Relaxed structures: I41/amd YSi2(103) on P63/mmc Ti(10-10)

3 cells of YSi2(103) on 8 of Ti(10-10), with [33-1] along [1-21-3]; the film is strained by −1.2% and −1.4% in the plane and +1.6% along its normal. The learned potential PET-MAD placed the film on the substrate, for up to three pairs of terminations. DFT then relaxed up to 6 Å on each side of the interface, with the rest of the substrate held and the rest of the film rigid, and the same atoms of each slab alone.

The interface (48 Si, 80 Ti and 24 Y atoms), relaxed in r2SCAN+rVV10:
152
Lattice="5.86 9.275 0 -5.86 9.275 0 0 0 38.4" pbc="T T F"
Ti -0.012 3.482 7.43
Ti -2.942 8.119 7.43
Ti -0.012 8.119 7.43
Ti 2.918 8.119 7.43
Ti -2.942 12.757 7.43
Ti -0.012 12.757 7.43
Ti 2.918 12.757 7.43
Ti -0.012 17.394 7.43
Ti -1.475 5.798 8.231
Ti 1.455 5.798 8.231
Ti -4.405 10.435 8.231
Ti -1.475 10.435 8.231
Ti 1.455 10.435 8.231
Ti 4.385 10.435 8.231
Ti -1.475 15.073 8.231
Ti 1.455 15.073 8.231
Ti -1.471 3.482 9.818
Ti 1.459 3.482 9.818
Ti -4.401 8.119 9.818
Ti -1.471 8.119 9.818
Ti 1.459 8.119 9.818
Ti 4.389 8.119 9.818
Ti -1.471 12.757 9.818
Ti 1.459 12.757 9.818
Ti -0.004 1.164 10.635
Ti -2.934 5.801 10.635
Ti -0.004 5.801 10.635
Ti 2.926 5.802 10.635
Ti -2.934 10.439 10.635
Ti -0.004 10.439 10.635
Ti 2.926 10.439 10.635
Ti -0.004 15.076 10.635
Ti 0 3.478 12.324
Ti -2.93 8.116 12.324
Ti 0 8.116 12.324
Ti 2.93 8.116 12.324
Ti -2.93 12.753 12.324
Ti 0 12.753 12.324
Ti 2.93 12.753 12.324
Ti 0 17.391 12.324
Ti -1.465 5.797 13.17
Ti 1.465 5.797 13.17
Ti -4.395 10.434 13.17
Ti -1.465 10.434 13.17
Ti 1.465 10.434 13.17
Ti 4.395 10.434 13.17
Ti -1.465 15.072 13.17
Ti 1.465 15.072 13.17
Ti -4.379 8.102 14.687
Ti -1.49 8.099 14.692
Ti -1.358 3.389 14.832
Ti 1.345 12.669 14.834
Ti 1.456 3.541 14.96
Ti 1.498 8.282 15.047
Ti -1.47 12.819 14.964
Ti 4.345 8.284 15.054
Ti -2.937 5.365 15.646
Ti -0.016 5.934 15.586
Ti 2.922 5.9 15.649
Ti 0.011 15.217 15.588
Ti -2.934 10.502 15.665
Ti 0.165 1.156 15.809
Ti -0.174 10.433 15.802
Ti 2.919 10.654 16.026
Ti -2.942 8.06 16.76
Ti -0.307 3.551 17.386
Ti 0.276 12.831 17.383
Ti -2.95 12.916 17.526
Ti 2.908 8.095 17.57
Ti -1.577 5.989 17.746
Ti -0.474 8.285 17.667
Ti 0.45 17.55 17.676
Ti 1.563 15.256 17.754
Ti 1.245 5.962 17.942
Ti -1.273 15.244 17.937
Ti 4.577 10.248 18.217
Ti 1.255 10.251 18.222
Ti -4.371 10.735 18.306
Ti -1.504 10.748 18.306
Ti 2.914 12.655 18.348
Si -2.948 8.116 19.236
Si 1.122 3.912 19.463
Si -1.158 13.197 19.458
Si 1.142 7.969 19.625
Si 4.678 7.971 19.626
Si -0.865 2.707 20.026
Si 0.822 11.985 20.022
Si -2.944 11.885 20.343
Y -0.912 5.751 20.565
Y 2.91 5.789 20.644
Y 0.868 15.029 20.567
Si 2.907 12.86 21.057
Y -4.989 9.694 21.163
Y -0.915 9.692 21.162
Y 2.91 9.894 21.17
Si -2.952 7.6 21.654
Si 0.983 7.558 21.93
Si -1.027 16.834 21.931
Si -2.952 5.383 22.617
Si 0.952 5.254 22.651
Si -0.996 14.529 22.651
Si -2.953 9.252 23.332
Y -1.037 3.177 23.418
Si 0.965 9.349 23.396
Si 4.85 9.349 23.397
Y -2.952 12.438 23.447
Y 0.993 12.452 23.419
Si -4.885 10.313 24.111
Si -1.02 10.313 24.111
Y -1.005 7.187 24.188
Y 2.908 7.165 24.227
Si 2.906 10.286 24.213
Y 0.96 16.461 24.189
Si -2.951 4.983 24.927
Si 0.955 4.983 24.927
Si -0.998 14.258 24.927
Si 0.955 2.787 25.712
Si -0.999 12.062 25.712
Si 2.908 12.062 25.712
Si -2.952 6.763 26.437
Si 0.955 6.763 26.437
Y -2.954 9.866 26.414
Y 0.953 9.866 26.414
Y 4.859 9.866 26.414
Si -0.999 16.038 26.437
Y -0.999 4.61 27.226
Y 2.907 4.61 27.226
Si -0.999 7.71 27.219
Si 2.908 7.71 27.219
Y 0.954 13.885 27.226
Si 0.955 16.985 27.219
Si 0.953 2.402 27.98
Si -1 11.677 27.98
Si 2.907 11.677 27.98
Si -4.91 9.443 28.768
Si -1.003 9.443 28.768
Si 2.903 9.443 28.768
Y -2.957 7.252 29.547
Y 0.95 7.252 29.547
Y -1.004 16.527 29.547
Si 0.953 4.112 29.606
Si -1.001 13.387 29.606
Si 2.906 13.387 29.606
Y -1.002 1.879 30.185
Y -2.955 11.154 30.185
Y 0.952 11.154 30.185
Si -0.999 5.056 30.492
Si 2.907 5.056 30.492
Si 0.954 14.331 30.492
Si -4.91 9.077 31.03
Si -1.003 9.077 31.03
Si 2.904 9.077 31.03

The strained slab of I41/amd YSi2(103) alone (48 Si and 24 Y atoms), relaxed in r2SCAN+rVV10:
72
Lattice="5.86 9.275 0 -5.86 9.275 0 0 0 25.6" pbc="T T F"
Si -2.967 8.023 7.12
Si 0.94 8.023 7.12
Si 4.846 8.022 7.12
Si -1.014 2.735 7.681
Si -2.967 12.01 7.681
Si 0.94 12.01 7.681
Y -1.014 5.92 7.981
Y 2.893 5.92 7.981
Y 0.94 15.196 7.981
Si 0.94 3.727 8.451
Si -1.014 13.002 8.45
Si 2.893 13.002 8.45
Y -4.92 9.821 8.592
Y -1.014 9.821 8.592
Y 2.893 9.821 8.592
Si -2.967 7.624 9.359
Si 0.94 7.624 9.359
Si -1.014 16.899 9.359
Si -2.967 5.379 10.141
Si 0.939 5.379 10.141
Si -1.014 14.654 10.141
Y -1.013 3.217 10.895
Si -2.967 9.356 10.898
Si 0.94 9.356 10.898
Si 4.846 9.356 10.898
Y -2.967 12.492 10.895
Y 0.94 12.493 10.895
Si -4.921 10.339 11.642
Si -1.014 10.339 11.642
Si 2.893 10.339 11.642
Y -1.013 7.194 11.705
Y 2.893 7.194 11.705
Y 0.94 16.469 11.705
Si -2.966 5.01 12.425
Si 0.941 5.01 12.425
Si -1.012 14.285 12.425
Si 0.94 2.814 13.209
Si -1.013 12.089 13.209
Si 2.894 12.089 13.209
Si -2.966 6.789 13.934
Si 0.94 6.789 13.934
Y -2.968 9.892 13.911
Y 0.938 9.892 13.911
Y 4.845 9.892 13.911
Si -1.013 16.064 13.934
Y -1.014 4.637 14.724
Y 2.893 4.637 14.724
Si -1.013 7.736 14.717
Si 2.893 7.736 14.717
Y 0.94 13.912 14.724
Si 0.94 17.011 14.717
Si 0.939 2.429 15.477
Si -1.014 11.704 15.477
Si 2.893 11.704 15.477
Si -4.924 9.47 16.266
Si -1.018 9.47 16.266
Si 2.889 9.47 16.266
Y -2.971 7.279 17.045
Y 0.935 7.279 17.045
Y -1.018 16.554 17.045
Si 0.938 4.139 17.103
Si -1.015 13.414 17.103
Si 2.892 13.414 17.103
Y -1.016 1.906 17.682
Y -2.969 11.181 17.682
Y 0.937 11.181 17.682
Si -1.014 5.083 17.99
Si 2.893 5.083 17.99
Si 0.94 14.358 17.99
Si -4.924 9.104 18.527
Si -1.017 9.104 18.527
Si 2.889 9.104 18.527
